Relaxed structures: P63mc CdBr2(0001) [4H polytype] on Pbam Pb3O4(110)

6 cells of CdBr2(0001) on 2 of Pb3O4(110), with [1-100] along [001]; the film is strained by +0.3% and −0.5% in the plane and +0.7% along its normal. The learned potential PET-MAD placed the film on the substrate, for up to three pairs of terminations. DFT then relaxed up to 6 Å on each side of the interface, with the rest of the substrate held and the rest of the film rigid, and the same atoms of each slab alone.

The interface (48 Br, 24 Cd, 64 O and 48 Pb atoms), relaxed in r2SCAN+rVV10:
184
Lattice="6.878 0 0 0 12.0012 0 0 0 60.48" pbc="T T F"
O 3.436 10.559 7.391
O 6.875 10.559 7.391
Pb 1.721 3.037 7.527
Pb 5.16 3.037 7.527
Pb 1.718 9.082 7.608
Pb 5.157 9.082 7.608
O 1.721 5.42 7.885
O 5.16 5.42 7.885
O 1.72 1.005 8.856
O 5.159 1.005 8.856
O 0.003 3.388 8.984
O 3.442 3.388 8.984
Pb 0.001 5.602 9.224
Pb 3.44 5.602 9.224
Pb 3.438 11.629 9.216
Pb 6.877 11.629 9.216
O 0 7.763 9.497
O 3.439 7.763 9.497
O 1.717 10.24 9.643
O 5.156 10.24 9.643
O 1.72 5.706 10.676
O 5.159 5.706 10.676
Pb 1.72 2.165 11.005
Pb 5.159 2.165 11.005
Pb 1.719 8.104 11.052
Pb 5.158 8.104 11.052
O 0.001 0.591 11.151
O 3.44 0.591 11.151
O 0 6.723 12.95
O 3.439 6.723 12.95
Pb 1.72 11.207 13.069
Pb 5.159 11.207 13.069
Pb 1.72 5.146 13.155
Pb 5.159 5.146 13.155
O 1.72 1.618 13.45
O 5.159 1.618 13.45
O 1.72 9.086 14.461
O 5.159 9.086 14.461
O 0 11.577 14.615
O 3.439 11.577 14.615
Pb 0 1.723 14.867
Pb 3.439 1.723 14.867
Pb 0 7.724 14.867
Pb 3.439 7.724 14.867
O 0 3.872 15.12
O 3.439 3.872 15.12
O 1.72 6.362 15.274
O 5.159 6.362 15.274
O 1.72 1.829 16.285
O 5.159 1.829 16.285
Pb 1.72 10.302 16.579
Pb 5.159 10.302 16.579
Pb 1.72 4.242 16.666
Pb 5.159 4.242 16.666
O 0 8.726 16.784
O 3.439 8.726 16.784
O 0 2.861 18.557
O 3.439 2.861 18.557
Pb 1.72 7.345 18.675
Pb 5.159 7.345 18.675
Pb 1.72 1.284 18.762
Pb 5.159 1.284 18.762
O 1.72 9.757 19.056
O 5.159 9.757 19.056
O 1.72 5.224 20.067
O 5.159 5.224 20.067
O 0 7.715 20.221
O 3.439 7.715 20.221
Pb 0 3.862 20.474
Pb 3.439 3.862 20.474
Pb 0 9.863 20.474
Pb 3.439 9.863 20.474
O 0 0.009 20.726
O 3.439 0.009 20.726
O 1.72 2.5 20.881
O 5.159 2.5 20.881
O 1.72 9.968 21.892
O 5.159 9.968 21.892
Pb 1.72 6.44 22.186
Pb 5.159 6.44 22.186
Pb 1.72 0.38 22.273
Pb 5.159 0.38 22.273
O 0 4.864 22.391
O 3.439 4.864 22.391
O 3.437 10.989 24.183
O 6.877 10.987 24.179
Pb 1.72 3.508 24.274
Pb 5.156 3.508 24.274
Pb 1.721 9.42 24.344
Pb 5.154 9.421 24.343
O 1.719 5.875 24.675
O 5.157 5.875 24.674
O 1.722 1.349 25.68
O 5.152 1.349 25.68
O 0 3.824 25.841
O 3.438 3.825 25.85
Pb 3.439 5.979 26.128
Pb 6.877 5.98 26.126
Pb 3.437 11.965 26.112
Pb 6.876 11.96 26.099
O 0 8.184 26.347
O 3.438 8.181 26.344
O 1.721 10.589 26.472
O 5.154 10.589 26.476
O 1.718 6.164 27.475
O 5.159 6.164 27.474
Pb 1.712 2.508 27.701
Pb 5.161 2.507 27.701
Pb 1.721 8.542 27.8
Pb 5.157 8.545 27.8
O 3.436 1.032 27.945
O 6.876 1.002 27.926
Br 3.461 3.488 31.018
Br 0.015 5.506 30.974
Br 3.462 7.491 31.036
Br 3.463 11.48 31.029
Br 0.015 1.512 31.069
Br 0.024 9.528 31.073
Cd 2.318 1.486 32.594
Cd 5.767 3.517 32.591
Cd 2.29 5.49 32.557
Cd 5.766 7.482 32.588
Cd 2.334 9.518 32.622
Cd 5.729 11.513 32.629
Br 4.6 5.494 34.142
Br 4.595 1.513 34.173
Br 1.179 3.515 34.159
Br 1.175 7.492 34.151
Br 4.619 9.479 34.18
Br 1.165 11.509 34.182
Br 0.034 1.495 37.317
Br 3.473 3.495 37.317
Br 0.034 5.495 37.317
Br 3.473 7.495 37.317
Br 0.034 9.495 37.317
Br 3.473 11.496 37.317
Cd 4.618 1.496 38.897
Cd 1.179 3.496 38.897
Cd 4.618 5.496 38.897
Cd 1.179 7.496 38.897
Cd 4.618 9.497 38.897
Cd 1.179 11.497 38.897
Br 2.325 1.496 40.471
Br 5.765 3.496 40.471
Br 2.325 5.496 40.471
Br 5.765 7.497 40.471
Br 2.325 9.497 40.471
Br 5.765 11.497 40.471
Br 0.033 1.494 43.671
Br 3.472 3.494 43.671
Br 0.033 5.494 43.671
Br 3.472 7.494 43.671
Br 0.033 9.494 43.671
Br 3.472 11.495 43.671
Cd 2.326 1.492 45.248
Cd 5.765 3.492 45.248
Cd 2.326 5.492 45.248
Cd 5.765 7.492 45.248
Cd 2.326 9.492 45.248
Cd 5.765 11.493 45.248
Br 4.617 1.492 46.822
Br 1.178 3.492 46.822
Br 4.617 5.492 46.822
Br 1.178 7.493 46.822
Br 4.617 9.493 46.822
Br 1.178 11.493 46.822
Br 0.046 1.494 49.962
Br 3.485 3.494 49.962
Br 0.046 5.495 49.962
Br 3.485 7.495 49.962
Br 0.046 9.495 49.962
Br 3.485 11.495 49.962
Cd 4.63 1.496 51.527
Cd 1.191 3.496 51.527
Cd 4.63 5.497 51.527
Cd 1.191 7.497 51.527
Cd 4.63 9.497 51.527
Cd 1.191 11.497 51.527
Br 2.336 1.496 53.094
Br 5.774 3.496 53.094
Br 2.336 5.497 53.094
Br 5.774 7.497 53.094
Br 2.336 9.497 53.094
Br 5.774 11.497 53.094

The strained slab of P63mc CdBr2(0001) [4H polytype] alone (48 Br and 24 Cd atoms), relaxed in r2SCAN+rVV10:
72
Lattice="6.878 0 0 0 12.0012 0 0 0 35.84" pbc="T T F"
Br 0.02 1.486 6.888
Br 3.457 3.485 6.887
Br 0.016 5.484 6.888
Br 3.456 7.49 6.886
Br 0.014 9.487 6.884
Br 3.457 11.487 6.888
Cd 2.313 1.486 8.456
Cd 5.751 3.484 8.454
Cd 2.313 5.487 8.451
Cd 5.751 7.487 8.456
Cd 2.308 9.489 8.453
Cd 5.752 11.489 8.453
Br 4.605 1.483 10.019
Br 1.167 3.485 10.016
Br 4.607 5.482 10.016
Br 1.167 7.485 10.015
Br 4.602 9.487 10.012
Br 1.165 11.487 10.016
Br 0.034 1.487 13.178
Br 3.473 3.487 13.178
Br 0.034 5.487 13.178
Br 3.473 7.487 13.178
Br 0.034 9.488 13.178
Br 3.473 11.488 13.178
Cd 4.617 1.488 14.758
Cd 1.179 3.488 14.758
Cd 4.617 5.489 14.758
Cd 1.179 7.489 14.758
Cd 4.617 9.489 14.758
Cd 1.179 11.489 14.758
Br 2.325 1.488 16.332
Br 5.764 3.489 16.332
Br 2.325 5.489 16.332
Br 5.764 7.489 16.332
Br 2.325 9.489 16.332
Br 5.764 11.489 16.332
Br 0.033 1.486 19.533
Br 3.472 3.486 19.533
Br 0.033 5.486 19.533
Br 3.472 7.486 19.533
Br 0.033 9.487 19.533
Br 3.472 11.487 19.533
Cd 2.325 1.484 21.11
Cd 5.764 3.484 21.11
Cd 2.325 5.484 21.11
Cd 5.764 7.484 21.11
Cd 2.325 9.485 21.11
Cd 5.764 11.485 21.11
Br 4.617 1.484 22.683
Br 1.178 3.485 22.683
Br 4.617 5.485 22.683
Br 1.178 7.485 22.683
Br 4.617 9.485 22.683
Br 1.178 11.485 22.683
Br 0.045 1.486 25.824
Br 3.484 3.487 25.824
Br 0.045 5.487 25.824
Br 3.484 7.487 25.824
Br 0.045 9.487 25.824
Br 3.484 11.488 25.824
Cd 4.63 1.488 27.388
Cd 1.191 3.489 27.388
Cd 4.63 5.489 27.388
Cd 1.191 7.489 27.388
Cd 4.63 9.489 27.388
Cd 1.191 11.489 27.388
Br 2.335 1.488 28.956
Br 5.774 3.489 28.956
Br 2.335 5.489 28.956
Br 5.774 7.489 28.956
Br 2.335 9.489 28.956
Br 5.774 11.489 28.956
